Relaxed structures: P63/mmc Hf2S(10-10) on F-43m BeTe(110)

3 cells of Hf2S(10-10) on 5 of BeTe(110), with [1-210] along [1-11]; the film is strained by −1.6% and −3.2% in the plane and +1.9% along its normal. The learned potential PET-MAD placed the film on the substrate, for up to three pairs of terminations. DFT then relaxed up to 6 Å on each side of the interface, with the rest of the substrate held and the rest of the film rigid, and the same atoms of each slab alone.

The interface (50 Be, 48 Hf, 24 S and 50 Te atoms), relaxed in r2SCAN+rVV10:
172
Lattice="-7.983 5.6448 0 -3.9915 -11.2897 0 0 0 44.8" pbc="T T F"
Te -3.986 -9.989 6.769
Te -7.978 -4.344 6.769
Te -3.986 -4.344 6.769
Te -7.978 1.301 6.769
Te -3.986 1.301 6.769
Be -5.982 -8.877 7.41
Be -9.974 -3.232 7.41
Be -5.982 -3.232 7.41
Be -1.99 -3.232 7.41
Be -5.982 2.413 7.41
Be -3.989 -11.277 8.85
Te -9.976 -7.053 8.933
Te -5.985 -7.053 8.933
Be -7.981 -5.632 8.85
Be -3.989 -5.632 8.85
Te -9.976 -1.408 8.933
Te -5.985 -1.408 8.933
Te -1.993 -1.408 8.933
Be -7.981 0.013 8.85
Be -3.989 0.013 8.85
Te -3.99 -9.89 10.897
Be -5.985 -8.478 10.924
Te -7.981 -4.246 10.897
Te -3.989 -4.246 10.897
Be -9.977 -2.833 10.924
Be -5.985 -2.833 10.924
Be -1.994 -2.833 10.924
Te -7.981 1.399 10.897
Te -3.989 1.399 10.897
Be -5.985 2.812 10.924
Te -5.987 -7.056 12.894
Be -7.983 -5.645 12.894
Be -3.991 -5.645 12.894
Te -9.979 -1.411 12.894
Te -5.987 -1.411 12.894
Te -1.996 -1.411 12.894
Be -7.983 0 12.894
Be -3.991 0 12.894
Be 0 0 12.894
Te -5.987 4.234 12.894
Te -3.991 -9.879 14.89
Be -5.987 -8.467 14.89
Te -7.983 -4.234 14.89
Te -3.991 -4.234 14.89
Be -9.979 -2.822 14.89
Be -5.987 -2.822 14.89
Be -1.996 -2.822 14.89
Te -7.983 1.411 14.89
Te -3.991 1.411 14.89
Be -5.987 2.822 14.89
Te -5.987 -7.056 16.886
Be -7.983 -5.645 16.886
Be -3.991 -5.645 16.886
Te -9.979 -1.411 16.886
Te -5.987 -1.411 16.886
Te -1.996 -1.411 16.886
Be -7.983 0 16.886
Be -3.991 0 16.886
Be 0 0 16.886
Te -5.987 4.234 16.886
Te -3.991 -9.879 18.881
Be -5.987 -8.467 18.881
Te -7.983 -4.234 18.881
Te -3.991 -4.234 18.881
Be -9.979 -2.822 18.881
Be -5.987 -2.822 18.881
Be -1.996 -2.822 18.881
Te -7.983 1.411 18.881
Te -3.991 1.411 18.881
Be -5.987 2.822 18.881
Te -9.976 -7.003 20.797
Te -1.983 -1.432 20.805
Be -3.971 -0.028 20.786
Be -3.99 -11.264 20.86
Te -6.028 -7.012 20.876
Be -4.014 -5.664 20.913
Te -9.967 -1.416 20.942
Te -5.942 -1.417 20.882
Be -7.951 -0.029 20.898
Be -7.974 -5.534 20.982
Be -2.095 -3.18 22.508
Te -4.011 1.476 22.678
Be -6.055 2.829 22.748
Te -4.016 -9.762 22.819
Be -6.004 -8.434 22.829
Be -5.838 -2.804 22.863
Te -7.965 1.323 22.939
Te -4.053 -4.428 23.013
Be -9.894 -2.746 23.029
Te -7.843 -4.062 23.096
Te -9.84 -6.442 24.172
Te -2.097 -1.782 24.356
Be -0.233 -0.226 24.455
Be -3.906 0.012 24.513
Te -5.783 -7.216 25.065
Te -5.871 -1.38 25.089
Te -9.902 -1.426 25.265
Be -8.036 0.197 25.267
Be -3.822 -5.584 25.671
Be -8.257 -4.976 25.658
S -3.658 1.278 26.099
S -6.422 3.026 26.275
S -0.857 -0.316 26.421
Hf -8.036 -7.543 26.912
Hf -8.73 2.728 26.966
Hf -5.279 -9.353 27.096
Hf -10.517 -5.737 27.074
Hf -3.332 -1.079 27.054
Hf -6.066 0.784 27.107
Hf -5.276 -6.503 27.925
Hf -10.584 -2.87 27.923
Hf -8.739 -0.084 27.921
Hf -6.034 -2.097 27.967
Hf -3.343 -3.867 28.109
Hf -7.992 -4.841 28.219
S -8.318 -2.416 29.042
S -2.338 0.415 28.991
S -4.989 2.265 28.972
S -7.663 4.138 28.995
S -3.009 -6.228 29.072
S -5.663 -4.314 29.125
Hf -6.662 -8.476 29.928
Hf -3.967 -10.416 29.988
Hf -9.323 -6.693 30.036
Hf -2.001 -1.959 30.009
Hf -4.669 -0.117 29.956
Hf -7.36 1.785 29.973
Hf -3.999 -7.608 31
Hf -2.012 -4.794 31.025
Hf -9.322 -3.826 31.039
Hf -4.665 -2.901 31.043
Hf -7.329 -1.019 30.985
Hf -6.654 -5.724 31.067
S -1.004 -0.551 31.939
S -3.665 1.33 31.939
S -6.326 3.212 31.939
S -4.332 -5.253 32.045
S -6.993 -3.372 32.045
S -9.654 -1.49 32.045
Hf -5.344 -9.511 32.966
Hf -8.005 -7.629 32.966
Hf -10.666 -5.748 32.966
Hf -3.316 -0.999 32.966
Hf -5.977 0.883 32.966
Hf -8.638 2.764 32.966
Hf -5.328 -6.66 33.981
Hf -7.989 -4.779 33.981
Hf -3.338 -3.847 33.977
Hf -10.65 -2.897 33.981
Hf -5.999 -1.966 33.977
Hf -8.66 -0.084 33.977
S -3.002 -6.193 34.987
S -5.663 -4.311 34.987
S -8.324 -2.43 34.987
S -2.331 0.386 34.975
S -4.992 2.268 34.975
S -7.653 4.149 34.975
Hf -3.955 -10.374 35.881
Hf -6.616 -8.492 35.881
Hf -9.277 -6.611 35.881
Hf -2.046 -2.025 35.876
Hf -4.707 -0.144 35.876
Hf -7.368 1.738 35.876
Hf -3.967 -7.566 36.919
Hf -6.628 -5.685 36.919
Hf -2.036 -4.824 36.923
Hf -9.289 -3.803 36.919
Hf -4.697 -2.943 36.923
Hf -7.358 -1.061 36.923
S -4.333 -5.256 38.08
S -6.994 -3.375 38.08
S -9.655 -1.493 38.08

The strained slab of P63/mmc Hf2S(10-10) alone (48 Hf and 24 S atoms), relaxed in r2SCAN+rVV10:
72
Lattice="-7.983 5.6448 0 -3.9915 -11.2897 0 0 0 25.6" pbc="T T F"
S -0.988 -0.54 6.726
S -3.649 1.341 6.726
S -6.31 3.223 6.726
Hf -5.34 -9.518 7.863
Hf -8.001 -7.637 7.863
Hf -10.662 -5.755 7.863
Hf -3.288 -0.969 7.864
Hf -5.949 0.912 7.864
Hf -8.61 2.794 7.864
Hf -5.328 -6.68 8.879
Hf -7.989 -4.798 8.879
Hf -3.3 -3.808 8.879
Hf -10.65 -2.917 8.879
Hf -5.961 -1.926 8.879
Hf -8.622 -0.045 8.879
S -2.318 0.401 9.784
S -4.979 2.283 9.784
S -7.64 4.165 9.784
S -2.984 -6.185 9.872
S -5.645 -4.303 9.872
S -8.306 -2.422 9.872
Hf -3.979 -10.415 10.821
Hf -6.64 -8.534 10.821
Hf -9.301 -6.652 10.821
Hf -1.987 -1.953 10.821
Hf -4.648 -0.072 10.821
Hf -7.309 1.81 10.821
Hf -3.968 -7.578 11.845
Hf -6.629 -5.697 11.845
Hf -1.999 -4.79 11.843
Hf -9.29 -3.815 11.845
Hf -4.66 -2.908 11.843
Hf -7.321 -1.026 11.843
S -0.986 -0.541 12.747
S -3.647 1.341 12.747
S -6.308 3.222 12.747
S -4.314 -5.243 12.853
S -6.975 -3.361 12.853
S -9.636 -1.48 12.853
Hf -5.326 -9.5 13.774
Hf -7.988 -7.619 13.774
Hf -10.649 -5.737 13.774
Hf -3.298 -0.988 13.774
Hf -5.959 0.894 13.774
Hf -8.62 2.775 13.774
Hf -5.31 -6.649 14.789
Hf -7.971 -4.768 14.789
Hf -3.32 -3.836 14.785
Hf -10.632 -2.886 14.789
Hf -5.981 -1.955 14.785
Hf -8.642 -0.073 14.785
S -2.984 -6.182 15.795
S -5.645 -4.301 15.795
S -8.306 -2.419 15.795
S -2.313 0.397 15.783
S -4.974 2.279 15.783
S -7.635 4.16 15.783
Hf -3.937 -10.363 16.689
Hf -6.598 -8.481 16.689
Hf -9.259 -6.6 16.689
Hf -2.028 -2.015 16.683
Hf -4.689 -0.133 16.683
Hf -7.35 1.749 16.683
Hf -3.949 -7.556 17.727
Hf -6.61 -5.674 17.727
Hf -2.018 -4.814 17.731
Hf -9.271 -3.792 17.727
Hf -4.679 -2.932 17.731
Hf -7.34 -1.05 17.731
S -4.315 -5.246 18.887
S -6.976 -3.364 18.887
S -9.637 -1.483 18.887
